Relaxed structures: VBiO5

In VBiO5, every V atom was replaced by P or Ta. Each began in the structure of VBiO5, and the atoms and the lattice relaxed within its symmetry.

VBiO5 (C2/c), relaxed in r2SCAN+D3(BJ) (our DFT code):
{"group": "C2/c", "cell": {"a": 7.177, "b": 8.865, "c": 7.428, "beta": 114.06}, "sites": [["Bi", "4a", 0, 0, 0], ["O", "4e", 0, 0.0956, 0.75], ["O", "8f", 0.0955, 0.2161, 0.127], ["O", "8f", 0.1914, 0.4409, 0.4158], ["V", "4e", 0, 0.3328, 0.25]]}

VBiO5 (C2/c), relaxed in TM (VASP):
{"group": "C2/c", "cell": {"a": 7.157, "b": 8.925, "c": 7.43, "beta": 113.82}, "sites": [["Bi", "4a", 0, 0, 0], ["O", "4e", 0, 0.1016, 0.75], ["O", "8f", 0.1049, 0.2148, 0.1325], ["O", "8f", 0.1894, 0.4389, 0.4235], ["V", "4e", 0, 0.3316, 0.25]]}

VBiO5 (C2/c), relaxed in vdW-DF (SIESTA):
{"group": "C2/c", "cell": {"a": 7.431, "b": 9.029, "c": 7.699, "beta": 114.53}, "sites": [["Bi", "4a", 0, 0, 0], ["O", "4e", 0, 0.1067, 0.75], ["O", "8f", 0.1026, 0.2204, 0.1356], ["O", "8f", 0.1851, 0.4434, 0.4208], ["V", "4e", 0, 0.3358, 0.25]]}

PBiO5 (C2/c), relaxed in PBEsol (our DFT code):
{"group": "C2/c", "cell": {"a": 7.064, "b": 8.38, "c": 7.357, "beta": 117.05}, "sites": [["Bi", "4a", 0, 0, 0], ["O", "4e", 0, 0.1083, 0.25], ["O", "8f", 0.1063, 0.2251, 0.6474], ["O", "8f", 0.1744, 0.4352, 0.9117], ["P", "4e", 0, 0.3296, 0.75]]}

PBiO5 (C2/c), relaxed in TM (VASP):
{"group": "C2/c", "cell": {"a": 7.06, "b": 8.301, "c": 7.328, "beta": 117.03}, "sites": [["Bi", "4a", 0, 0, 0], ["O", "4e", 0, 0.1137, 0.25], ["O", "8f", 0.111, 0.2268, 0.6514], ["O", "8f", 0.1724, 0.4385, 0.9159], ["P", "4e", 0, 0.3326, 0.75]]}

PBiO5 (C2/c), relaxed in vdW-DF (SIESTA):
{"group": "C2/c", "cell": {"a": 7.357, "b": 8.387, "c": 7.596, "beta": 117.58}, "sites": [["Bi", "4a", 0, 0, 0], ["O", "4e", 0, 0.1209, 0.25], ["O", "8f", 0.112, 0.2324, 0.6571], ["O", "8f", 0.1685, 0.4435, 0.916], ["P", "4e", 0, 0.3382, 0.75]]}

TaBiO5 (C2/c), relaxed in PBEsol (our DFT code) (doubtful: two programs disagree under PBEsol):
{"group": "C2/c", "cell": {"a": 7.238, "b": 9.523, "c": 7.554, "beta": 112.62}, "sites": [["Bi", "4a", 0, 0, 0], ["O", "4e", 0, 0.0869, 0.75], ["O", "8f", 0.1018, 0.2009, 0.1197], ["O", "8f", 0.2021, 0.4291, 0.4249], ["Ta", "4e", 0, 0.3211, 0.25]]}

TaBiO5 (C2/c), relaxed in r2SCAN+D3(BJ) (our DFT code):
{"group": "C2/c", "cell": {"a": 7.11, "b": 9.434, "c": 7.49, "beta": 111.69}, "sites": [["Bi", "4a", 0, 0, 0], ["O", "4e", 0, 0.0875, 0.25], ["O", "8f", 0.1073, 0.2002, 0.6221], ["O", "8f", 0.2007, 0.4297, 0.9302], ["Ta", "4e", 0, 0.3224, 0.75]]}

TaBiO5 (C2/c), relaxed in TM (VASP):
{"group": "C2/c", "cell": {"a": 6.926, "b": 9.65, "c": 7.508, "beta": 111.75}, "sites": [["Bi", "4a", 0, 0, 0], ["O", "4e", 0, 0.0918, 0.75], ["O", "8f", 0.1259, 0.1928, 0.1319], ["O", "8f", 0.1976, 0.4179, 0.4397], ["Ta", "4e", 0, 0.3114, 0.25]]}

TaBiO5 (C2/c), relaxed in vdW-DF (SIESTA):
{"group": "C2/c", "cell": {"a": 7.406, "b": 9.549, "c": 7.757, "beta": 112.15}, "sites": [["Bi", "4a", 0, 0, 0], ["O", "4e", 0, 0.0979, 0.75], ["O", "8f", 0.1084, 0.2069, 0.1271], ["O", "8f", 0.1951, 0.4346, 0.4307], ["Ta", "4e", 0, 0.328, 0.25]]}

TaBiO5 (C2/c), held on the lattice of VBiO5, relaxed in r2SCAN (our DFT code):
{"group": "C2/c", "cell": {"a": 7.251, "b": 8.917, "c": 7.473, "beta": 114.49}, "sites": [["Bi", "4a", 0, 0, 0], ["O", "4e", 0, 0.0957, 0.25], ["O", "8f", 0.1128, 0.2077, 0.6286], ["O", "8f", 0.2027, 0.4407, 0.9422], ["Ta", "4e", 0, 0.332, 0.75]]}

TaBiO5 (C2/c), held on the lattice of VBiO5, relaxed in PBEsol (our DFT code):
{"group": "C2/c", "cell": {"a": 7.291, "b": 8.95, "c": 7.499, "beta": 114.77}, "sites": [["Bi", "4a", 0, 0, 0], ["O", "4e", 0, 0.0973, 0.25], ["O", "8f", 0.1128, 0.2079, 0.6285], ["O", "8f", 0.2025, 0.4402, 0.9414], ["Ta", "4e", 0, 0.3308, 0.75]]}

TaBiO5 (C2/c), held on the lattice of VBiO5, relaxed in TM (VASP):
{"group": "C2/c", "cell": {"a": 7.16, "b": 8.924, "c": 7.43, "beta": 113.83}, "sites": [["Bi", "4a", 0, 0, 0], ["O", "4e", 0, 0.1039, 0.25], ["O", "8f", 0.1254, 0.2061, 0.6357], ["O", "8f", 0.1992, 0.4385, 0.9523], ["Ta", "4e", 0, 0.331, 0.75]]}

TaBiO5 (C2/c), held on the lattice of VBiO5, relaxed in vdW-DF (SIESTA):
{"group": "C2/c", "cell": {"a": 7.441, "b": 9.02, "c": 7.7, "beta": 114.56}, "sites": [["Bi", "4a", 0, 0, 0], ["O", "4e", 0, 0.1082, 0.75], ["O", "8f", 0.1189, 0.2123, 0.1369], ["O", "8f", 0.1959, 0.4446, 0.4459], ["Ta", "4e", 0, 0.3365, 0.25]]}
